Relaxed crystal structures

AgVP2O7 (P21/c), relaxed in r2SCAN+U:
{"group": "P2_1/c", "cell": {"a": 7.354, "b": 8.051, "c": 9.603, "beta": 111.98}, "sites": [["Ag", "4e", 0.203, 0.0281, 0.1855], ["V", "4e", 0.2386, 0.0071, 0.7491], ["P", "4e", 0.1747, 0.7077, 0.953], ["P", "4e", 0.4245, 0.2455, 0.0431], ["O", "4e", 0.0346, 0.586, 0.8441], ["O", "4e", 0.1396, 0.6121, 0.4003], ["O", "4e", 0.1873, 0.693, 0.1141], ["O", "4e", 0.318, 0.2047, 0.8778], ["O", "4e", 0.3087, 0.1366, 0.5974], ["O", "4e", 0.3807, 0.6543, 0.9443], ["O", "4e", 0.4913, 0.0898, 0.1416]]}

LiVP2O7 (C2), relaxed in r2SCAN+U:
{"group": "C2", "cell": {"a": 6.507, "b": 8.167, "c": 4.5, "beta": 103.07}, "sites": [["V", "2a", 0, 0.32, 0], ["Li", "2a", 0, 0.6948, 0], ["P", "4c", 0.2084, -0.0154, 0.4117], ["O", "2b", 0, 0.9154, 0.5], ["O", "4c", 0.3707, 0.0015, 0.7127], ["O", "4c", 0.1678, 0.1488, 0.2577], ["O", "4c", 0.2521, 0.8505, 0.1968]]}

V6(PO4)4(OH)3F (P1), relaxed in r2SCAN+U:
{"group": "P1", "cell": {"a": 7.389, "b": 7.5, "c": 7.55, "alpha": 90.11, "beta": 121.09, "gamma": 89.8}, "sites": [["V", "1a", 0, 0, 0], ["V", "1a", -0.0052, 0.4995, 0.4966], ["V", "1a", 0.7325, 0.2378, 0.5022], ["V", "1a", 0.2656, 0.7619, 0.495], ["V", "1a", 0.7306, 0.2637, 0.0009], ["V", "1a", 0.2667, 0.7371, 0.9991], ["P", "1a", 0.2456, 0.1116, 0.7427], ["P", "1a", 0.751, 0.8877, 0.2535], ["P", "1a", 0.2453, 0.3866, 0.2437], ["P", "1a", 0.754, 0.612, 0.7594], ["O", "1a", 0.7348, 0.1323, 0.7572], ["O", "1a", 0.2675, 0.8655, 0.2428], ["O", "1a", 0.7322, 0.3674, 0.2572], ["F", "1a", 0.2481, 0.6413, 0.7349], ["O", "1a", 0.8047, 0.0144, 0.126], ["O", "1a", 0.193, 0.985, 0.8717], ["O", "1a", 0.8032, 0.4865, 0.6258], ["O", "1a", 0.1944, 0.5134, 0.3751], ["O", "1a", 0.4317, 0.2292, 0.8847], ["O", "1a", 0.5653, 0.7683, 0.1111], ["O", "1a", 0.4315, 0.2669, 0.3841], ["O", "1a", 0.5662, 0.7312, 0.6195], ["O", "1a", 0.2968, 0.0015, 0.6029], ["O", "1a", 0.6972, 0.9962, 0.3923], ["O", "1a", 0.2965, 0.4967, 0.1046], ["O", "1a", 0.7113, 0.5032, 0.9033], ["O", "1a", 0.051, 0.2666, 0.1158], ["O", "1a", 0.9488, 0.7335, 0.8841], ["O", "1a", 0.0502, 0.2318, 0.6131], ["O", "1a", 0.9463, 0.7671, 0.382], ["H", "1a", 0.6102, 0.0567, 0.695], ["H", "1a", 0.3937, 0.9397, 0.3053], ["H", "1a", 0.6067, 0.4428, 0.1922]]}

Mg2FeV4O2(PO4)4(OH)2 (P-1), relaxed in r2SCAN+U:
{"group": "P-1", "cell": {"a": 7.435, "b": 7.601, "c": 7.313, "alpha": 89.76, "beta": 120.74, "gamma": 91.95}, "sites": [["Mg", "1a", 0, 0, 0], ["Mg", "1e", 0.5, 0.5, 0], ["Fe", "1g", 0, 0.5, 0.5], ["V", "2i", 0.7357, 0.2404, 0.4937], ["V", "2i", 0.7551, 0.253, 0.0232], ["P", "2i", 0.2513, 0.1206, 0.7419], ["P", "2i", 0.2465, 0.3863, 0.2435], ["O", "2i", 0.746, 0.1328, 0.7608], ["O", "2i", 0.7408, 0.3587, 0.2533], ["O", "2i", 0.7936, -0.0079, 0.1092], ["O", "2i", 0.8145, 0.483, 0.6375], ["O", "2i", 0.4395, 0.251, 0.8691], ["O", "2i", 0.4355, 0.2819, 0.388], ["O", "2i", 0.3126, 0.0006, 0.6163], ["O", "2i", 0.2793, 0.4909, 0.082], ["O", "2i", 0.0578, 0.2527, 0.1256], ["O", "2i", 0.0591, 0.2304, 0.6053], ["H", "2i", 0.6182, 0.059, 0.6995]]}

BaV3(PO4)2F2 (C2), relaxed in r2SCAN+U:
{"group": "C2", "cell": {"a": 9.771, "b": 5.608, "c": 8.067, "beta": 114.07}, "sites": [["Ba", "2a", 0, 0, 0], ["V", "2b", 0, 0.0581, 0.5], ["V", "4c", 0.2417, 0.2873, 0.4947], ["P", "4c", 0.0832, 0.5546, 0.7484], ["O", "4c", 0.0124, 0.3211, 0.3162], ["O", "4c", 0.0234, 0.7734, 0.3378], ["O", "4c", 0.1509, 0.5817, 0.9505], ["O", "4c", 0.2084, 0.5412, 0.6736], ["F", "4c", 0.222, 0.0368, 0.6666]]}

Mg2V2(PO4)2(OH)F (P-1), relaxed in r2SCAN+U:
{"group": "P-1", "cell": {"a": 5.882, "b": 8.206, "c": 8.384, "alpha": 88.19, "beta": 89.74, "gamma": 88.63}, "sites": [["Mg", "2i", 0.0091, 0.3599, 0.1342], ["Mg", "2i", 0.2516, 0.9938, 0.9979], ["V", "2i", 0.2534, 0.4983, 0.4991], ["V", "2i", 0.4783, 0.865, 0.3663], ["H", "2i", 0.4884, 0.2244, 0.9139], ["P", "2i", 0.0112, 0.2653, 0.7642], ["P", "2i", 0.4842, 0.7554, 0.7471], ["O", "2i", 0.0026, 0.0988, 0.8571], ["O", "2i", 0.0229, 0.3958, 0.8922], ["O", "2i", 0.2049, 0.7057, 0.3376], ["O", "2i", 0.2196, 0.2784, 0.6523], ["O", "2i", 0.2777, 0.769, 0.8611], ["O", "2i", 0.2957, 0.2198, 0.1573], ["O", "2i", 0.4556, 0.8889, 0.6147], ["O", "2i", 0.4939, 0.5902, 0.664], ["O", "2i", 0.4975, 0.1142, 0.8776], ["F", "2i", 0.0017, 0.3952, 0.3646]]}

Mg4MnV3(PO4)4(OH)F3 (P1), relaxed in r2SCAN+U:
{"group": "P1", "cell": {"a": 5.891, "b": 8.21, "c": 8.356, "alpha": 88.45, "beta": 90.26, "gamma": 88.58}, "sites": [["V", "1a", 0.2534, 0.4983, 0.4991], ["Mn", "1a", 0.7352, 0.5069, 0.4972], ["V", "1a", 0.4819, 0.8656, 0.3638], ["V", "1a", 0.5169, 0.1358, 0.6303], ["Mg", "1a", 0.0072, 0.3605, 0.1318], ["Mg", "1a", 0.9945, 0.6423, 0.8645], ["Mg", "1a", 0.2537, 0.9952, 0.9948], ["Mg", "1a", 0.7525, 0.0007, -0.006], ["P", "1a", 0.0087, 0.2662, 0.7615], ["P", "1a", 0.994, 0.7365, 0.2327], ["P", "1a", 0.4851, 0.7583, 0.7492], ["P", "1a", 0.5131, 0.2446, 0.2482], ["O", "1a", 0.0038, 0.1, 0.8544], ["O", "1a", 1.0032, 0.9022, 0.1383], ["O", "1a", 0.018, 0.3974, 0.8896], ["O", "1a", 0.9828, 0.6048, 0.1058], ["O", "1a", 0.2091, 0.7084, 0.3372], ["O", "1a", 0.7939, 0.2928, 0.6575], ["O", "1a", 0.2178, 0.2804, 0.6513], ["O", "1a", 0.7856, 0.7283, 0.3428], ["O", "1a", 0.2789, 0.7769, 0.8612], ["O", "1a", 0.72, 0.2322, 0.1362], ["O", "1a", 0.2932, 0.2184, 0.1514], ["O", "1a", 0.7069, 0.7855, 0.8436], ["O", "1a", 0.4589, 0.8876, 0.6116], ["O", "1a", 0.5422, 0.1122, 0.3821], ["O", "1a", 0.492, 0.5908, 0.6696], ["O", "1a", 0.4999, 0.4101, 0.3317], ["O", "1a", 0.4993, 0.1117, 0.8746], ["F", "1a", 0.5065, 0.9042, 0.1223], ["F", "1a", 0.0056, 0.3968, 0.3626], ["F", "1a", 1.0042, 0.6082, 0.6336], ["H", "1a", 0.4939, 0.2212, 0.9136]]}

Mg2MnSc2V3O2(PO4)4(OH)F (P1), relaxed in r2SCAN+U:
{"group": "P1", "cell": {"a": 5.991, "b": 8.27, "c": 8.451, "alpha": 89.04, "beta": 90.41, "gamma": 88.52}, "sites": [["V", "1a", 0.234, 0.4983, 0.4991], ["Mn", "1a", 0.7491, 0.505, 0.4982], ["V", "1a", 0.472, 0.8629, 0.3607], ["V", "1a", 0.5053, 0.1371, 0.6329], ["Sc", "1a", -0.0034, 0.3554, 0.1529], ["Sc", "1a", 0.9843, 0.6489, 0.8437], ["Mg", "1a", 0.2481, 0.9957, 0.9953], ["Mg", "1a", 0.7408, 0.0027, 0.9952], ["P", "1a", -0.0011, 0.2626, 0.7644], ["P", "1a", 0.9844, 0.7413, 0.2305], ["P", "1a", 0.4756, 0.7615, 0.7414], ["P", "1a", 0.5039, 0.2411, 0.256], ["O", "1a", -0.0036, 0.1027, 0.8654], ["O", "1a", -0.0045, 0.9003, 0.128], ["O", "1a", 0.0079, 0.3975, 0.8915], ["O", "1a", 0.9717, 0.606, 0.1046], ["O", "1a", 0.1977, 0.7146, 0.3306], ["O", "1a", 0.784, 0.2834, 0.6667], ["O", "1a", 0.2048, 0.2737, 0.6581], ["O", "1a", 0.7782, 0.7404, 0.335], ["O", "1a", 0.2761, 0.7827, 0.8571], ["O", "1a", 0.7048, 0.2243, 0.1405], ["O", "1a", 0.2903, 0.2109, 0.1551], ["O", "1a", 0.691, 0.7948, 0.8394], ["O", "1a", 0.4463, 0.8888, 0.6074], ["O", "1a", 0.5334, 0.1101, 0.3859], ["O", "1a", 0.4867, 0.5935, 0.6692], ["O", "1a", 0.4909, 0.4071, 0.3323], ["O", "1a", 0.49, 0.1108, 0.8759], ["F", "1a", 0.4976, 0.905, 0.1207], ["O", "1a", -0.0054, 0.3989, 0.3656], ["O", "1a", -0.0046, 0.6059, 0.6311], ["H", "1a", 0.4826, 0.2205, 0.9124]]}

Mg2MnAl2V3O2(PO4)4(OH)F (P1), relaxed in r2SCAN+U:
{"group": "P1", "cell": {"a": 5.725, "b": 8.237, "c": 8.408, "alpha": 90.48, "beta": 90.31, "gamma": 92.95}, "sites": [["V", "1a", 0.246, 0.4983, 0.4991], ["Mn", "1a", 0.7571, 0.5182, 0.4629], ["V", "1a", 0.0246, 0.3818, 0.1284], ["V", "1a", 0.956, 0.6482, 0.8327], ["Mg", "1a", 0.4803, 0.8698, 0.3622], ["Mg", "1a", 0.5004, 0.137, 0.6121], ["Al", "1a", 0.2437, 1.0114, 0.9858], ["Al", "1a", 0.7435, 0.0188, 0.9826], ["P", "1a", 0.0133, 0.2665, 0.7539], ["P", "1a", 0.9711, 0.7602, 0.2077], ["P", "1a", 0.4739, 0.7852, 0.747], ["P", "1a", 0.5065, 0.2317, 0.2364], ["O", "1a", 0.0052, 0.1067, 0.8669], ["O", "1a", 0.984, 0.9238, 0.1005], ["O", "1a", 0.0407, 0.4049, 0.8745], ["O", "1a", 0.9291, 0.6227, 0.0871], ["O", "1a", 0.2015, 0.7515, 0.2947], ["O", "1a", 0.7866, 0.2622, 0.6619], ["O", "1a", 0.2265, 0.2661, 0.6451], ["O", "1a", 0.767, 0.7689, 0.3207], ["O", "1a", 0.2608, 0.8245, 0.8564], ["O", "1a", 0.7219, 0.205, 0.1245], ["O", "1a", 0.2842, 0.1911, 0.1302], ["O", "1a", 0.7, 0.8402, 0.8448], ["O", "1a", 0.466, 0.8958, 0.6], ["O", "1a", 0.5089, 0.11, 0.3737], ["O", "1a", 0.4808, 0.6083, 0.703], ["O", "1a", 0.501, 0.4036, 0.3017], ["O", "1a", 0.4944, 0.1122, 0.8687], ["F", "1a", 0.4942, 0.9261, 0.102], ["O", "1a", 0.0096, 0.4031, 0.3565], ["O", "1a", -0.0016, 0.6143, 0.606], ["H", "1a", 0.4998, 0.2276, 0.8917]]}

MgVP2O6N (C2), relaxed in r2SCAN+U:
{"group": "C2", "cell": {"a": 6.619, "b": 8.139, "c": 4.405, "beta": 103.56}, "sites": [["V", "2a", 0, 0.315, 0], ["Mg", "2a", 0, 0.7017, 0], ["P", "4c", 0.205, 0.9841, 0.4153], ["N", "2b", 0, 0.9209, 0.5], ["O", "4c", 0.3798, 1.0049, 0.7171], ["O", "4c", 0.1943, 0.1454, 0.2323], ["O", "4c", 0.2594, 0.8433, 0.2062]]}

Mg2MnGa2V3O2(PO4)4(OH)F (Pm), relaxed in r2SCAN+U:
{"group": "Pm", "cell": {"a": 8.248, "b": 5.841, "c": 8.308, "beta": 91}, "sites": [["Mg", "1a", 0, 0, 0], ["Mg", "1a", 0.2708, 0, 0.7326], ["Mn", "1b", 0.4962, 0.5, 0.2019], ["Ga", "2c", 0.1286, 0.2385, 0.3502], ["V", "1b", 0.7741, 0.5, 0.4935], ["V", "2c", 0.6346, 0.2417, 0.862], ["H", "1a", 0.3515, 0, 0.4502], ["P", "1a", 0.3674, 0, 0.1087], ["P", "1a", 0.9089, 0, 0.6128], ["P", "1b", 0.3906, 0.5, 0.5912], ["P", "1b", 0.8772, 0.5, 0.1152], ["O", "1a", 0.0303, 0, 0.7542], ["O", "1a", 0.0418, 0, 0.2329], ["O", "1a", 0.2408, 0, 0.4868], ["O", "1a", 0.2438, 0, 0.9694], ["O", "1a", 0.5375, 0, 0.0376], ["O", "1a", 0.7365, 0, 0.6775], ["O", "1b", 0.0471, 0.5, 0.2172], ["O", "1b", 0.226, 0.5, 0.483], ["O", "1b", 0.5254, 0.5, 0.4662], ["O", "1b", 0.5439, 0.5, 0.9773], ["O", "1b", 0.7523, 0.5, 0.248], ["O", "2c", 0.3414, 0.2129, 0.2187], ["O", "2c", 0.4008, 0.2837, 0.6945], ["O", "2c", 0.8679, 0.2849, 0.0108], ["O", "2c", 0.9411, 0.2181, 0.5082], ["F", "1b", 0.7433, 0.5, 0.7319]]}
